Relaxed structures from a DFT study of O at the Σ5 (210)[001] symmetric tilt grain boundary in fcc Cu

They can include metastable forms and reference structures, such as a clean host or a free molecule. Learned potentials proposed many of the starting structures, and made any amorphous part.

A bicrystal and its third vector (Cu180O), relaxed in r2SCAN:
181
Lattice="10.727 0 -0.0001 3.5757 7.9954 -0.0001 -0.0001 -0.0001 24.7336" pbc="T T T"
Cu 2.681 3.892 0
Cu 6.259 3.896 0
Cu 9.834 3.892 0
Cu 4.469 7.89 0
Cu 8.046 7.893 0
Cu 11.619 7.892 0
Cu 4.469 2.349 1.133
Cu 8.043 2.348 1.133
Cu 11.619 2.347 1.133
Cu 6.255 6.346 1.133
Cu 9.831 6.346 1.133
Cu 13.407 6.344 1.133
Cu 2.681 0.762 1.668
Cu 6.257 0.761 1.673
Cu 9.831 0.76 1.669
Cu 4.468 4.758 1.668
Cu 8.044 4.759 1.671
Cu 11.619 4.758 1.67
Cu 2.679 3.193 2.559
Cu 6.257 3.194 2.562
Cu 9.831 3.194 2.56
Cu 4.467 7.193 2.56
Cu 8.043 7.192 2.559
Cu 11.62 7.19 2.559
Cu 0.891 1.554 3.403
Cu 4.467 1.555 3.402
Cu 8.045 1.554 3.404
Cu 2.682 5.55 3.403
Cu 6.254 5.552 3.401
Cu 9.833 5.553 3.402
Cu 4.466 3.971 4.153
Cu 8.042 3.974 4.153
Cu 11.62 3.973 4.153
Cu 6.253 7.972 4.151
Cu 9.831 7.97 4.151
Cu 13.406 7.969 4.156
Cu 2.679 2.375 4.966
Cu 6.256 2.374 4.967
Cu 9.831 2.375 4.965
Cu 4.468 6.372 4.965
Cu 8.042 6.374 4.962
Cu 11.621 6.373 4.965
Cu 0.89 0.771 5.782
Cu 4.467 0.773 5.777
Cu 8.042 0.769 5.782
Cu 2.68 4.767 5.785
Cu 6.252 4.768 5.778
Cu 9.83 4.768 5.775
Cu 4.466 3.173 6.557
Cu 8.043 3.173 6.556
Cu 11.617 3.174 6.555
Cu 6.254 7.176 6.553
Cu 9.833 7.172 6.551
Cu 13.408 7.17 6.562
Cu 2.675 1.574 7.37
Cu 6.255 1.568 7.372
Cu 9.826 1.569 7.37
Cu 4.468 5.567 7.372
Cu 8.04 5.57 7.359
Cu 11.616 5.568 7.366
Cu 2.678 3.967 8.191
Cu 6.257 3.965 8.177
Cu 9.827 3.974 8.173
Cu 4.467 7.97 8.186
Cu 8.043 7.974 8.171
Cu 11.618 7.959 8.189
Cu 4.474 2.387 8.942
Cu 8.041 2.383 8.94
Cu 11.605 2.398 8.939
Cu 6.254 6.384 8.929
Cu 9.818 6.394 8.931
Cu 13.404 6.379 8.935
Cu 6.271 0.746 9.784
Cu 9.821 0.732 9.778
Cu 2.685 0.76 9.767
Cu 4.482 4.747 9.786
Cu 8.032 4.754 9.758
Cu 11.603 4.784 9.774
Cu 2.715 3.207 10.613
Cu 9.809 3.211 10.633
Cu 4.498 7.158 10.647
Cu 8.021 7.21 10.63
Cu 6.272 3.175 10.67
Cu 11.603 7.168 10.701
Cu 0.842 1.509 11.193
Cu 4.496 1.59 11.223
Cu 8.064 1.589 11.228
Cu 2.708 5.634 11.218
Cu 6.285 5.582 11.222
Cu 9.754 5.642 11.218
Cu 9.827 0.001 12.367
Cu 6.232 0.066 12.367
O 1.826 2.77 12.367
Cu 8.054 4.014 12.367
Cu 4.542 4.081 12.367
Cu 11.48 4.39 12.367
Cu 6.307 7.926 12.367
Cu 0.842 1.509 13.54
Cu 4.496 1.591 13.51
Cu 8.064 1.589 13.505
Cu 2.708 5.634 13.515
Cu 6.284 5.582 13.511
Cu 9.754 5.643 13.515
Cu 11.602 7.168 14.032
Cu 2.714 3.207 14.12
Cu 6.272 3.176 14.063
Cu 9.808 3.211 14.1
Cu 4.498 7.158 14.086
Cu 8.021 7.21 14.103
Cu 6.271 0.747 14.949
Cu 4.482 4.747 14.947
Cu 9.821 0.732 14.955
Cu 2.685 0.76 14.966
Cu 8.031 4.754 14.975
Cu 11.602 4.784 14.959
Cu 4.473 2.387 15.791
Cu 8.04 2.383 15.793
Cu 11.605 2.398 15.794
Cu 6.254 6.384 15.804
Cu 9.818 6.394 15.803
Cu 13.404 6.379 15.798
Cu 2.678 3.968 16.542
Cu 4.467 7.971 16.547
Cu 11.618 7.959 16.544
Cu 6.257 3.966 16.557
Cu 9.827 3.974 16.56
Cu 8.043 7.974 16.562
Cu 2.675 1.574 17.364
Cu 6.255 1.568 17.361
Cu 9.826 1.569 17.363
Cu 4.468 5.567 17.361
Cu 8.04 5.571 17.374
Cu 11.616 5.568 17.367
Cu 4.466 3.174 18.176
Cu 8.043 3.173 18.177
Cu 11.617 3.175 18.178
Cu 6.254 7.177 18.18
Cu 9.833 7.172 18.182
Cu 13.408 7.171 18.171
Cu 2.68 4.767 18.948
Cu 0.89 0.772 18.951
Cu 4.467 0.773 18.957
Cu 8.042 0.769 18.951
Cu 6.252 4.768 18.955
Cu 9.83 4.768 18.958
Cu 2.679 2.375 19.767
Cu 6.256 2.374 19.766
Cu 9.831 2.375 19.768
Cu 4.468 6.372 19.768
Cu 8.042 6.374 19.771
Cu 11.621 6.373 19.768
Cu 4.466 3.971 20.58
Cu 8.042 3.974 20.58
Cu 11.62 3.973 20.58
Cu 6.253 7.972 20.582
Cu 9.831 7.97 20.582
Cu 13.406 7.969 20.577
Cu 0.891 1.554 21.331
Cu 4.467 1.555 21.332
Cu 8.045 1.554 21.33
Cu 2.681 5.55 21.331
Cu 6.254 5.552 21.332
Cu 9.833 5.553 21.332
Cu 2.679 3.193 22.174
Cu 6.257 3.193 22.172
Cu 9.831 3.194 22.173
Cu 4.467 7.193 22.173
Cu 8.043 7.192 22.174
Cu 11.62 7.19 22.174
Cu 2.681 0.762 23.065
Cu 6.256 0.761 23.06
Cu 9.83 0.76 23.064
Cu 4.468 4.758 23.065
Cu 8.044 4.759 23.062
Cu 11.619 4.758 23.063
Cu 4.469 2.349 23.6
Cu 8.043 2.348 23.6
Cu 11.619 2.347 23.6
Cu 6.255 6.346 23.6
Cu 9.831 6.346 23.601
Cu 13.407 6.344 23.6

A bicrystal and its third vector (Cu60O), relaxed in r2SCAN:
61
Lattice="5.3635 -3.9977 0 1.7878 3.9977 -0.0001 -0.0003 -0.0002 24.8577" pbc="T T T"
Cu 0.892 -0.088 0.001
Cu 4.469 -0.087 0
Cu 2.681 -1.634 1.132
Cu 6.254 -1.635 1.132
Cu 4.468 -3.222 1.671
Cu 2.681 0.778 1.67
Cu 4.468 -0.788 2.56
Cu 2.679 3.211 2.556
Cu 0.892 1.571 3.401
Cu 4.47 1.574 3.402
Cu 2.678 -0.008 4.151
Cu 6.258 -0.007 4.154
Cu 4.473 -1.604 4.966
Cu 2.68 2.394 4.962
Cu 0.894 0.789 5.782
Cu 4.464 0.788 5.773
Cu 2.68 -0.806 6.553
Cu 6.261 -0.804 6.559
Cu 4.464 -2.405 7.359
Cu 2.678 1.586 7.366
Cu 0.894 -0.01 8.186
Cu 4.471 -0.006 8.167
Cu 2.669 -1.595 8.937
Cu 6.254 -1.593 8.938
Cu 4.467 -3.212 9.762
Cu 2.689 0.776 9.789
Cu 4.459 -0.77 10.605
Cu 2.724 3.212 10.621
Cu 0.837 1.578 11.222
Cu 4.495 1.644 11.254
Cu 2.881 -0.026 12.429
Cu 6.097 0.269 12.43
O 1.899 2.707 12.429
Cu 0.836 1.579 13.636
Cu 4.494 1.645 13.604
Cu 2.723 3.213 14.238
Cu 4.458 -0.769 14.254
Cu 4.466 -3.211 15.097
Cu 2.688 0.777 15.069
Cu 2.668 -1.594 15.922
Cu 6.252 -1.592 15.92
Cu 0.893 -0.01 16.673
Cu 4.47 -0.005 16.691
Cu 4.463 -2.404 17.5
Cu 2.676 1.587 17.492
Cu 2.679 -0.806 18.306
Cu 6.26 -0.803 18.3
Cu 0.893 0.79 19.077
Cu 4.463 0.788 19.086
Cu 4.472 -1.604 19.892
Cu 2.679 2.394 19.896
Cu 2.677 -0.008 20.708
Cu 6.257 -0.006 20.705
Cu 0.891 1.571 21.458
Cu 4.469 1.574 21.456
Cu 4.467 -0.788 22.298
Cu 2.678 3.212 22.302
Cu 4.467 -3.221 23.188
Cu 2.68 0.778 23.188
Cu 2.68 -1.634 23.726
Cu 6.253 -1.635 23.726

A bicrystal and its third vector (Cu30O), relaxed in r2SCAN:
{"group": "Pm", "cell": {"a": 3.576, "b": 24.986, "c": 4.379, "beta": 114.09}, "sites": [["Cu", "1a", 0.738, 0, 0.9779], ["Cu", "1b", 0.301, 0.5, 0.066], ["Cu", "2c", 0.0446, 0.0452, 0.5901], ["Cu", "2c", 0.0533, 0.3575, 0.5978], ["Cu", "2c", 0.1481, 0.2623, 0.7959], ["Cu", "2c", 0.2479, 0.1659, 0.9953], ["Cu", "2c", 0.3465, 0.0666, 0.1934], ["Cu", "2c", 0.3483, 0.3908, 0.1951], ["Cu", "2c", 0.4495, 0.2941, 0.3948], ["Cu", "2c", 0.5482, 0.1984, 0.5968], ["Cu", "2c", 0.6512, 0.1021, 0.8021], ["Cu", "2c", 0.6517, 0.4238, 0.8054], ["Cu", "2c", 0.7481, 0.3272, 0.9948], ["Cu", "2c", 0.8483, 0.231, 0.1944], ["Cu", "2c", 0.9452, 0.1361, 0.3913], ["Cu", "2c", 0.9553, 0.45, 0.3947], ["O", "1b", 0.7878, 0.5, 0.6713]]}
